Relaxed structures: amorphous Hf55Si36La9 oxide

A learned potential made each cell by melting and quenching, and DFT then relaxed it at 0 K.

A cell of the glass, with its volume free (Hf19La2O65Si12), relaxed in r2SCAN+rVV10:
98
Lattice="10.9466 0 0 0 10.9466 0 0 0 10.9466" pbc="T T T"
Hf 10.853 0.833 0.056
Hf 0.284 4.179 0.072
O 3.09 8.782 0.306
Si 8.154 9.977 0.25
O 1.274 2.446 0.379
O 4.154 0.493 0.452
O 4.222 3.468 0.46
O 6.169 5.38 0.548
O 1.476 5.88 1.147
Si 1.664 9.111 1.107
O 1.203 10.615 1.159
La 8.152 2.747 1.315
O 9.938 4.485 1.502
O 9.669 0.958 1.609
O 8.192 9.762 1.816
Si 6.32 5.863 2.119
O 6.746 7.42 2.207
Hf 4.935 0.599 2.266
O 1.896 8.165 2.403
O 6.049 2.154 2.562
Si 1.357 6.65 2.585
O 7.514 4.931 2.723
O 5.828 9.935 2.729
O 4.971 5.458 2.89
O 10.779 6.604 3.105
O 10.529 9.16 3.074
Si 6.691 8.649 3.282
Hf 9.389 10.662 3.295
Hf 9.427 5.062 3.476
O 8.991 2.979 3.644
O 3.64 1.214 3.696
O 2.24 5.896 3.73
O 10.88 0.985 3.946
La 4.939 3.644 4.072
O 8.037 8.973 4.156
O 0.209 4.229 4.401
O 5.592 8.11 4.408
Hf 10.073 8.078 4.638
O 7.931 0.675 4.711
Si 8.422 2.201 4.922
Si 1.611 4.973 4.893
O 9.04 6.345 4.903
Hf 0.567 2.302 5.131
O 2.49 3.607 5.065
Si 3.539 0.749 5.269
O 4.015 10.149 5.305
O 7.177 3.162 5.387
O 1.012 8.208 5.413
Si 5.037 8.915 5.682
O 9.77 9.855 5.653
O 2.008 0.867 5.917
O 4.388 1.87 6.088
O 9.591 2.137 6.054
O 1.316 5.787 6.273
O 4.14 7.748 6.495
O 6.277 9.566 6.48
O 5.794 4.836 6.6
Hf 8.114 10.325 6.558
Si 7.052 3.823 6.892
Hf 2.007 8.002 6.981
O 0.526 3.028 7.106
O 3.386 5.048 7.448
O 8.437 4.104 7.599
Hf 4.314 3.182 7.683
O 6.309 2.683 7.762
O 0.564 9.411 7.813
O 3 9.735 7.805
Hf 1.497 0.25 7.867
Hf 4.94 6.333 7.895
O 8.153 0.894 7.954
Hf 1.449 4.598 8.006
O 8.63 8.944 8.089
Hf 9.773 2.691 8.228
O 6.662 7.086 8.426
O 2.492 2.789 8.565
O 1.127 7.029 8.641
O 10.855 0.957 8.819
O 4.575 1.755 9.114
O 10.67 4.413 9.081
Si 7.825 7.905 9.125
O 5.655 10.345 9.116
Hf 6.555 1.171 9.233
O 5.069 4.691 9.213
O 3.829 7.504 9.2
Hf 10.472 8.49 9.277
O 9.157 7.064 9.588
Hf 3.888 9.828 9.64
O 2.28 0.251 9.708
O 2.048 4.929 9.968
Hf 2.273 6.867 10.343
O 9.75 2.576 10.41
O 6.632 2.962 10.446
O 7.365 8.767 10.432
Hf 3.126 2.059 10.492
O 9.704 10 10.502
Si 5.519 4.136 10.673
O 7.487 0.496 10.901
O 0.752 8.234 10.928

A cell of the glass, with its volume free (Hf19La2O65Si12), relaxed in r2SCAN+rVV10:
98
Lattice="10.9902 0 0 0 10.9902 0 0 0 10.9902" pbc="T T T"
Hf 2.706 9.277 0.047
O 8.24 5.139 0.054
Hf 1.416 5.641 0.053
O 0.222 3.889 0.273
O 8.657 7.664 0.367
O 9.343 10.756 0.364
Hf 4.757 6.601 0.546
O 5.881 0.775 0.579
O 4.818 8.618 0.763
O 0.764 9.313 0.75
O 0.581 1.156 0.916
Hf 8 0.9 1.172
O 2.717 4.474 1.212
Si 8.166 6.327 1.182
Si 0.039 2.621 1.3
O 9.405 2.604 1.275
O 3.26 10.629 1.312
O 5.372 3.123 1.83
O 6.621 6.572 1.762
Hf 5.163 10.296 1.798
O 1.246 6.505 2.021
Hf 10.862 10.53 2.067
O 7.205 10.271 2.231
O 9.187 6.027 2.397
O 4.004 6.687 2.539
Si 2.321 3.847 2.609
O 0.837 3.074 2.709
O 9.226 0.573 2.849
O 9.896 8.935 2.991
Si 2.513 6.49 3.145
Hf 10.599 7.146 3.148
Si 4.862 2.513 3.207
O 3.167 2.568 3.17
O 5.109 0.909 3.371
O 1.144 10.893 3.506
O 5.137 9.181 3.612
Hf 5.907 7.185 3.732
O 2.384 4.978 3.775
Hf 8.293 10.026 3.946
O 1.773 7.514 4.156
Hf 1.624 1.507 4.377
O 7.587 8.063 4.392
O 5.259 3.374 4.462
O 6.566 5.542 4.835
O 10.384 6.78 5.048
Hf 4.819 10.665 5.045
O 4.509 6.922 5.123
O 9.76 10.625 5.224
O 6.885 10.631 5.293
O 3.131 0.828 5.39
O 0.302 1.949 5.719
Si 5.785 4.338 5.708
O 3.552 9.223 5.834
Hf 1.107 7.394 6.104
O 6.946 3.334 6.32
La 8.28 6.829 6.373
Si 4.102 7.781 6.387
O 0.527 9.161 6.579
O 4.466 4.317 6.695
Si 10.142 10.065 6.66
O 1.549 4.02 7.016
O 5.122 0.04 7.057
O 2.817 7.148 7.13
O 8.736 9.305 7.087
O 5.387 8.173 7.348
O 6.595 5.726 7.406
Hf 7.07 10.619 7.364
O 0.19 6.364 7.53
La 2.767 10.616 7.64
Hf 0.298 2.255 7.657
O 10.707 0.168 7.765
O 7.792 1.373 7.823
Si 7.034 2.807 7.838
O 2.203 1.858 8.039
Si 0.809 5 8.071
Hf 3.424 3.492 8.243
O 5.592 2.777 8.602
O 10.566 4.046 8.556
O 7.968 3.871 8.685
O 8.568 6.86 8.875
Si 5.409 8.638 8.955
O 6.624 9.673 9.064
O 2.05 5.02 9.183
Hf 6.961 5.64 9.275
O 3.947 9.241 9.281
O 10.107 8.976 9.42
O 10.29 1.776 9.537
O 1.752 10.469 9.691
O 5.719 7.255 9.774
Hf 10.794 10.773 9.945
Si 9.573 7.575 9.973
O 3.637 2.825 10.096
Hf 9.26 3.402 10.253
O 10.821 6.576 10.358
O 5.503 4.89 10.594
O 7.559 2.364 10.693
Hf 5.453 2.699 10.827
O 2.872 7.076 10.935

A cell of the glass, with its volume free (Hf18La4O66Si12), relaxed in r2SCAN+rVV10:
100
Lattice="10.9823 0 0 0 10.9823 0 0 0 10.9823" pbc="T T T"
O 5.9 6.841 0.046
Si 1.739 0.75 0.193
O 3.022 6.328 0.237
Hf 7.446 5.478 0.269
O 5.194 1.613 0.544
O 4.166 4.089 0.523
O 4.503 9.475 1.089
O 9.225 5.043 1.218
O 1.795 8.951 1.191
Si 5.187 3.039 1.294
Si 3.269 5.18 1.406
La 0.036 3.464 1.473
O 6.566 3.955 1.468
O 8.404 10.75 1.478
O 1.927 0.664 1.785
O 2.002 4.484 2.001
Hf 5.499 7.765 2.029
O 7.219 6.423 2.071
La 10.648 9.612 2.147
O 9.727 1.858 2.334
O 4.412 5.842 2.391
Hf 3.031 10.093 2.547
Si 8.541 0.869 2.736
O 4.778 2.998 2.867
Hf 9.103 6.049 2.949
O 6.503 9.168 2.884
O 9.839 7.806 2.964
O 7.134 1.529 3.11
Hf 6.06 4.924 3.395
O 10.747 4.979 3.439
O 3.855 8.307 3.431
O 4.224 0.273 3.603
O 1.945 6.515 3.723
O 1.41 9.901 3.788
O 9.15 10.851 3.886
O 7.962 4.862 4.135
O 5.966 6.894 4.12
Hf 5.533 1.529 4.286
Si 1.008 5.349 4.387
Si 3.037 7.392 4.525
Hf 6.322 8.793 4.816
O 1.686 3.952 4.922
O 5.929 3.625 4.964
O 6.664 10.949 5.275
O 8.124 8.66 5.459
O 3.818 6.428 5.575
O 0.149 0.848 5.693
O 0.416 6.198 5.702
O 2.518 8.442 5.673
Hf 1.159 10.041 5.758
O 9.72 3.526 5.874
Hf 8.995 10.55 5.862
Hf 7.802 4.158 6.082
Hf 0.438 2.781 6.173
O 4.65 1.37 6.283
O 10.466 9.196 6.287
O 7.83 5.962 6.64
O 5.288 9.128 6.631
O 8.2 1.36 6.709
La 3.957 4.331 6.651
O 2.584 10.641 7.039
Si 0.871 6.055 7.246
Hf 6.373 0.233 7.308
O 6.086 3.787 7.337
Hf 3.834 7.903 7.326
Si 3.549 0.867 7.425
O 1.307 4.489 7.357
La 8.603 7.725 7.63
O 7.823 9.979 7.648
O 2.672 2.212 7.707
O 4.956 6.322 7.864
O 2.054 6.928 7.859
O 0.032 2.484 8.168
O 10.566 6.314 8.217
O 10.197 0.014 8.26
O 8.373 3.698 8.395
O 4.632 0.262 8.535
Hf 9.146 1.771 8.466
Si 6.787 3.401 8.716
O 6.731 1.78 8.816
O 3.351 4.467 9.016
Hf 1.627 3.432 9.131
O 0.812 9.101 9.192
O 3.78 8.049 9.391
Si 10.687 10.186 9.548
O 6.261 4.458 9.843
Hf 4.536 5.955 9.759
Si 10.4 5.971 9.856
O 8.788 6.258 9.917
O 0.107 4.498 10.069
O 8.767 1.18 10.32
O 9.34 9.565 10.323
O 6.776 10.269 10.362
O 2.878 10.96 10.369
Hf 1.973 8.049 10.459
Hf 4.888 10.866 10.63
O 0.294 6.978 10.739
O 0.28 0.109 10.807
O 1.627 2.319 10.782
Si 8.244 10.722 10.838

A cell of the glass, with its volume free (Hf19La2O67Si13), relaxed in r2SCAN+rVV10:
101
Lattice="10.8445 0 0 0 10.8445 0 0 0 10.8445" pbc="T T T"
O 0.911 6.344 0.005
Hf 4.859 7.183 0.313
O 8.718 2.586 0.363
Si 1.819 5.063 0.508
O 5.45 10.78 0.595
O 2.808 10.471 0.775
O 4.047 3.148 0.915
O 5.754 5.363 0.868
O 3.331 5.62 0.898
O 6.921 7.51 0.929
Si 7.485 5.99 1.14
O 9.269 6.447 1.287
Hf 4.037 1.229 1.383
O 10.419 1.157 1.441
Si 4.482 4.54 1.509
Hf 7.291 10.149 1.474
O 4.483 8.386 1.702
O 0.755 8.589 1.671
O 1.15 4.329 1.759
Hf 1.071 10.632 1.811
Si 9.096 2.053 1.897
O 7.914 1.024 2.311
O 8.911 9.288 2.498
O 2.369 1.278 2.588
O 7.519 5.241 2.588
Hf 10.047 7.692 2.634
O 5.177 1.713 2.901
O 9.554 3.169 2.964
O 4.619 4.617 3.097
O 6.311 9.73 3.174
O 0.599 6.402 3.539
Hf 0.34 4.191 3.628
Hf 4.7 8.516 3.628
O 3.115 7.316 3.781
O 0.922 10.485 3.979
Hf 6.249 5.213 4.068
O 5.925 7.112 4.237
O 3.732 10.304 4.259
Si 5.362 2.198 4.412
Si 1.919 6.593 4.498
O 9.071 7.296 4.453
Hf 2.328 1.191 4.594
O 1.031 2.654 4.587
O 6.618 3.189 4.679
O 9.566 0.725 4.796
O 2.172 5.007 4.873
La 7.849 9.788 4.878
O 3.846 2.647 4.973
O 9.925 4.795 5.182
O 5.706 0.866 5.286
Si 10.82 10.709 5.316
Si 9.136 6.151 5.609
Si 4.604 10.592 5.633
O 7.548 5.592 5.753
O 1.575 7.421 5.849
O 5.459 9.225 5.797
O 10.236 9.336 5.92
La 8.764 2.554 6.027
O 5.165 4.856 6.237
O 0.974 0.665 6.35
O 3.42 0.388 6.503
Hf 3.197 4.189 6.476
O 7.746 0.658 6.584
Si 6.544 5.21 7.052
O 9.499 6.681 7.082
Si 2.296 7.327 7.316
O 3.694 8.116 7.438
O 1.552 3.277 7.486
O 7.733 8.932 7.526
O 2.667 5.757 7.553
O 7.442 4.02 7.684
Hf 5.677 8.323 7.708
O 3.955 2.649 7.769
Hf 9.792 8.587 7.755
Hf 2.295 1.094 8.048
O 6.324 6.447 8.011
O 1.094 7.942 8.265
O 5.465 10.309 8.312
Hf 7.514 0.081 8.417
O 9.7 10.446 8.498
O 8.777 1.955 8.679
Si 0.894 3.519 8.965
O 2.345 10.23 8.967
O 6.329 1.683 9.078
Si 4.863 2.437 9.107
O 10.384 4.401 9.107
O 0.728 1.914 9.345
Hf 7.541 3.314 9.598
O 5.51 3.819 9.639
O 9.921 7.911 9.722
O 5.513 8.379 9.728
O 3.818 1.363 9.834
O 1.967 4.119 10.035
Hf 4.153 9.969 9.981
Hf 9.886 0.868 10.134
Hf 9.837 6.037 10.175
O 3.134 8.085 10.341
Hf 1.218 8.535 10.273
O 7.966 5.214 10.533
O 8.116 10.691 10.503
O 0.358 10.289 10.713
